Relaxed structures: Fm-3m CdF2(110) on F-43m BeTe(110)

1 cell of CdF2(110) on 1 of BeTe(110), with [1-10] along [1-10]; the film is strained by +5.0% and +5.0% in the plane and −5.1% along its normal. The learned potential PET-MAD placed the film on the substrate, for up to three pairs of terminations. DFT then relaxed up to 6 Å on each side of the interface, with the rest of the substrate held and the rest of the film rigid, and the same atoms of each slab alone.

The interface (10 Be, 10 Cd, 20 F and 10 Te atoms), relaxed in r2SCAN+rVV10:
50
Lattice="3.9915 0 0 0 5.6448 0 0 0 50.4" pbc="T T F"
Te 0.005 1.301 7.006
Be 2.001 2.413 7.647
Be 0.002 0.013 9.088
Te 1.998 4.237 9.17
Te 0.002 1.399 11.135
Be 1.998 2.812 11.161
Be 0 0 13.131
Te 1.996 4.234 13.131
Te 0 1.411 15.127
Be 1.996 2.822 15.127
Be 0 0 17.123
Te 1.996 4.234 17.123
Te 0 1.411 19.118
Be 1.996 2.822 19.118
Be 0.001 0.001 21.129
Te 1.997 4.234 21.094
Te 0.002 1.397 23.149
Be 1.998 2.8 23.053
Te 1.998 4.23 25.01
Be 0.003 5.641 25.261
F 0.003 0.724 26.58
Cd 2.002 2.547 27.16
F 0.006 3.285 27.763
F 2.001 1.093 28.765
Cd 0.006 5.201 28.938
F 2.002 4.124 29.115
F 0.006 0.974 30.651
Cd 2.002 2.442 30.705
F 0.007 3.706 30.793
F 2.002 1.001 32.504
F 2.003 3.858 32.502
Cd 0.006 5.252 32.501
F 0.007 1.036 34.307
Cd 2.002 2.43 34.307
F 0.006 3.823 34.309
F 2.002 1.001 36.114
F 2.003 3.858 36.113
Cd 0.006 5.252 36.112
F 0.007 1.036 37.918
Cd 2.002 2.43 37.917
F 0.006 3.823 37.919
F 1.986 1.002 39.721
F 2.015 3.856 39.719
Cd 0.004 5.254 39.682
F 3.961 1.08 41.463
F 0.038 3.78 41.465
Cd 2 2.432 41.617
Cd 0.009 5.255 43.131
F 1.923 0.896 43.327
F 2.08 3.976 43.324

The strained slab of Fm-3m CdF2(110) alone (10 Cd and 20 F atoms), relaxed in r2SCAN+rVV10:
30
Lattice="3.9915 0 0 0 5.6448 0 0 0 30.24" pbc="T T F"
F 0.04 1.13 7.025
F 3.957 3.682 7.028
Cd 1.998 2.406 7.208
Cd 0.004 5.229 8.732
F 2.018 0.932 8.867
F 1.982 3.88 8.865
F 0.014 1.016 10.607
Cd 2.001 2.406 10.649
F 3.989 3.797 10.607
F 2.004 0.977 12.413
F 2.005 3.834 12.412
Cd 0.008 5.229 12.411
F 0.009 1.012 14.217
Cd 2.004 2.406 14.216
F 0.008 3.8 14.218
F 2.004 0.977 16.023
F 2.005 3.834 16.022
Cd 0.008 5.229 16.021
F 0.009 1.012 17.827
Cd 2.004 2.406 17.826
F 0.008 3.8 17.828
F 1.988 0.978 19.63
F 2.018 3.833 19.628
Cd 0.006 5.231 19.591
F 3.963 1.056 21.372
F 0.04 3.756 21.374
Cd 2.002 2.409 21.526
Cd 0.011 5.231 23.04
F 1.925 0.872 23.236
F 2.082 3.952 23.233
